Relaxed surfaces of Cu2Nb3Tl2 (P4/nmm)

Miller indices refer to the conventional cell with roughly a = 3.2 Å, c = 25.7 Å. A slab's termination, or an adsorbate's site, needn't be the most stable one. Unless it was free, the lattice is the bulk crystal's, which may come from another functional.

A (001) slab (4 Cu, 6 Nb and 4 Tl atoms), relaxed in r2SCAN:
14
Lattice="3.2976 0 0 0 3.2976 0 0 0 36.5959" pbc="T T F"
Tl 0.824 0.824 7.401
Tl 2.473 2.473 9.948
Nb 0.824 0.824 11.979
Nb 2.473 2.473 13.476
Nb 0.824 0.824 14.999
Cu 2.473 2.473 16.471
Cu 0.824 0.824 17.699
Cu 2.473 2.473 18.897
Cu 0.824 0.824 20.125
Nb 2.473 2.473 21.597
Nb 0.824 0.824 23.119
Nb 2.473 2.473 24.617
Tl 0.824 0.824 26.648
Tl 2.473 2.473 29.195

A (001) slab with H added as an adsorbate (16 Cu, 1 H, 24 Nb and 16 Tl atoms), relaxed in r2SCAN with the first 28 atoms held:
57
Lattice="6.5953 0 0 0 6.5953 0 0 0 36.5959" pbc="T T F"
Tl 0.824 0.824 6.151
Tl 4.122 0.824 6.151
Tl 0.824 4.122 6.151
Tl 4.122 4.122 6.151
Tl 2.473 2.473 8.698
Tl 5.771 2.473 8.698
Tl 2.473 5.771 8.698
Tl 5.771 5.771 8.698
Nb 0.824 0.824 10.729
Nb 4.122 0.824 10.729
Nb 0.824 4.122 10.729
Nb 4.122 4.122 10.729
Nb 2.473 2.473 12.226
Nb 5.771 2.473 12.226
Nb 2.473 5.771 12.226
Nb 5.771 5.771 12.226
Nb 0.824 0.824 13.749
Nb 4.122 0.824 13.749
Nb 0.824 4.122 13.749
Nb 4.122 4.122 13.749
Cu 2.473 2.473 15.221
Cu 5.771 2.473 15.221
Cu 2.473 5.771 15.221
Cu 5.771 5.771 15.221
Cu 0.824 0.824 16.449
Cu 4.122 0.824 16.449
Cu 0.824 4.122 16.449
Cu 4.122 4.122 16.449
Cu 2.473 2.473 17.651
Cu 5.771 2.474 17.651
Cu 2.474 5.771 17.651
Cu 5.771 5.771 17.651
Cu 0.825 0.825 18.882
Cu 4.122 0.825 18.884
Cu 0.825 4.122 18.884
Cu 4.122 4.122 18.883
Nb 2.474 2.474 20.348
Nb 5.771 2.474 20.347
Nb 2.474 5.771 20.347
Nb 5.77 5.77 20.346
Nb 0.825 0.825 21.865
Nb 4.123 0.825 21.876
Nb 0.825 4.123 21.876
Nb 4.121 4.121 21.877
Nb 2.476 2.476 23.399
Nb 5.773 2.483 23.393
Nb 2.483 5.773 23.393
Nb 5.764 5.764 23.386
Tl 0.8 0.8 25.298
Tl 4.113 0.823 25.399
Tl 0.823 4.113 25.399
Tl 4.116 4.116 25.456
H 0.918 0.918 27.254
Tl 5.728 2.396 28.045
Tl 5.643 5.643 28
Tl 2.396 5.728 28.045
Tl 2.502 2.502 28.059

A (001) slab with H added as an adsorbate (16 Cu, 1 H, 24 Nb and 16 Tl atoms), relaxed in r2SCAN with the first 28 atoms held:
57
Lattice="6.5953 0 0 0 6.5953 0 0 0 36.5959" pbc="T T F"
Tl 0.824 0.824 6.151
Tl 4.122 0.824 6.151
Tl 0.824 4.122 6.151
Tl 4.122 4.122 6.151
Tl 2.473 2.473 8.698
Tl 5.771 2.473 8.698
Tl 2.473 5.771 8.698
Tl 5.771 5.771 8.698
Nb 0.824 0.824 10.729
Nb 4.122 0.824 10.729
Nb 0.824 4.122 10.729
Nb 4.122 4.122 10.729
Nb 2.473 2.473 12.226
Nb 5.771 2.473 12.226
Nb 2.473 5.771 12.226
Nb 5.771 5.771 12.226
Nb 0.824 0.824 13.749
Nb 4.122 0.824 13.749
Nb 0.824 4.122 13.749
Nb 4.122 4.122 13.749
Cu 2.473 2.473 15.221
Cu 5.771 2.473 15.221
Cu 2.473 5.771 15.221
Cu 5.771 5.771 15.221
Cu 0.824 0.824 16.449
Cu 4.122 0.824 16.449
Cu 0.824 4.122 16.449
Cu 4.122 4.122 16.449
Cu 2.473 2.473 17.649
Cu 5.77 2.475 17.65
Cu 2.475 5.77 17.65
Cu 5.771 5.771 17.649
Cu 0.825 0.825 18.883
Cu 4.123 0.825 18.883
Cu 0.825 4.123 18.883
Cu 4.123 4.123 18.881
Nb 2.481 2.481 20.345
Nb 5.772 2.473 20.347
Nb 2.473 5.772 20.347
Nb 5.765 5.765 20.345
Nb 0.826 0.826 21.868
Nb 4.123 0.826 21.877
Nb 0.826 4.123 21.877
Nb 4.123 4.123 21.883
Nb 2.468 2.468 23.385
Nb 5.793 2.454 23.375
Nb 2.454 5.793 23.375
Nb 5.78 5.78 23.384
Tl 4.123 4.123 25.319
Tl 4.125 0.825 25.406
Tl 0.825 4.125 25.406
Tl 0.827 0.827 25.502
Tl 2.826 2.826 27.934
Tl 5.41 5.41 27.942
Tl 6.119 2.119 28.321
Tl 2.119 6.119 28.321
H 0.807 0.807 29.324

A (001) slab (16 Cu, 24 Nb and 16 Tl atoms), relaxed in r2SCAN with the first 28 atoms held:
56
Lattice="6.5953 0 0 0 6.5953 0 0 0 36.5959" pbc="T T F"
Tl 0.824 0.824 6.151
Tl 4.122 0.824 6.151
Tl 0.824 4.122 6.151
Tl 4.122 4.122 6.151
Tl 2.473 2.473 8.698
Tl 5.771 2.473 8.698
Tl 2.473 5.771 8.698
Tl 5.771 5.771 8.698
Nb 0.824 0.824 10.729
Nb 4.122 0.824 10.729
Nb 0.824 4.122 10.729
Nb 4.122 4.122 10.729
Nb 2.473 2.473 12.226
Nb 5.771 2.473 12.226
Nb 2.473 5.771 12.226
Nb 5.771 5.771 12.226
Nb 0.824 0.824 13.749
Nb 4.122 0.824 13.749
Nb 0.824 4.122 13.749
Nb 4.122 4.122 13.749
Cu 2.473 2.473 15.221
Cu 5.771 2.473 15.221
Cu 2.473 5.771 15.221
Cu 5.771 5.771 15.221
Cu 0.824 0.824 16.449
Cu 4.122 0.824 16.449
Cu 0.824 4.122 16.449
Cu 4.122 4.122 16.449
Cu 5.771 5.771 17.649
Cu 2.473 2.473 17.651
Cu 5.77 2.474 17.65
Cu 2.474 5.77 17.65
Cu 0.824 0.824 18.882
Cu 4.121 0.825 18.882
Cu 0.825 4.121 18.882
Cu 4.121 4.121 18.883
Nb 2.479 2.479 20.349
Nb 5.776 2.467 20.348
Nb 2.467 5.776 20.348
Nb 5.765 5.765 20.347
Nb 0.823 0.823 21.873
Nb 4.123 0.823 21.875
Nb 0.823 4.123 21.875
Nb 4.123 4.123 21.875
Nb 2.484 2.484 23.382
Nb 5.779 2.464 23.382
Nb 2.464 5.779 23.382
Nb 5.759 5.759 23.384
Tl 0.824 0.824 25.398
Tl 4.121 0.824 25.42
Tl 0.824 4.121 25.42
Tl 4.121 4.121 25.408
Tl 5.988 2.253 28.011
Tl 2.69 2.69 28.014
Tl 5.552 5.552 28.014
Tl 2.253 5.988 28.011
